Relaxed structures from a DFT study of gaseous CoCl2(OH2); name: aquadichlorocobalt

They can include metastable forms and fragments. An ion may have rearranged or come apart. Learned potentials proposed many of the starting structures.

The neutral form of CoCl2(OH2) (2 Cl, 1 Co, 2 H and 1 O atoms, quartet), relaxed in ωB97X-D3(BJ):
6
pbc="F F F"
Co 0.051 -0.787 0.738
Cl -1.789 -1.84 0.399
Cl 1.796 -0.014 1.743
O 0.096 0.535 -0.883
H 0.591 1.343 -0.701
H -0.744 0.763 -1.296

The cation of CoCl2(OH2) (2 Cl, 1 Co, 2 H and 1 O atoms, charge +1, quintet), relaxed in ωB97X-D3(BJ):
6
pbc="F F F"
Co -0.044 -0.513 0.717
Cl -1.641 -1.773 0.804
Cl 1.493 -0.301 2.035
O 0.044 0.647 -0.881
H 0.747 1.285 -1.071
H -0.599 0.655 -1.604

The anion of CoCl2(OH2) (2 Cl, 1 Co, 2 H and 1 O atoms, charge -1, triplet), relaxed in ωB97X-D3(BJ):
6
pbc="F F F"
Co -1.156 -0.691 -0.604
Cl -0.945 0.881 -2.093
Cl -1.097 -2.119 1.032
O 1.381 0.822 0.728
H 0.92 1.066 -0.087
H 0.897 0.04 1.024

The neutral form of CoCl(OH2) (1 Cl, 1 Co, 2 H and 1 O atoms, triplet), relaxed in ωB97X-D3(BJ):
5
pbc="F F F"
Co 0.011 -0.352 -0.898
Cl -0.22 -1.104 -2.853
O 0.268 0.342 0.961
H 0.083 1.275 1.117
H -0.142 -0.161 1.674

The cation of CoCl(OH2) (1 Cl, 1 Co, 2 H and 1 O atoms, charge +1, quartet), relaxed in ωB97X-D3(BJ):
5
pbc="F F F"
Co 0.045 -0.202 -0.975
Cl -0.054 -0.721 -2.96
O 0.006 0.223 0.943
H -0.399 1.007 1.342
H 0.402 -0.307 1.65

The anion of CoCl(OH2) (1 Cl, 1 Co, 2 H and 1 O atoms, charge -1, quartet), relaxed in ωB97X-D3(BJ):
5
pbc="F F F"
Co -0.438 -1.932 -0.792
Cl -0.738 0.06 -1.827
O 0.519 0.93 1.111
H 0.485 -0.014 1.304
H 0.171 0.956 0.204
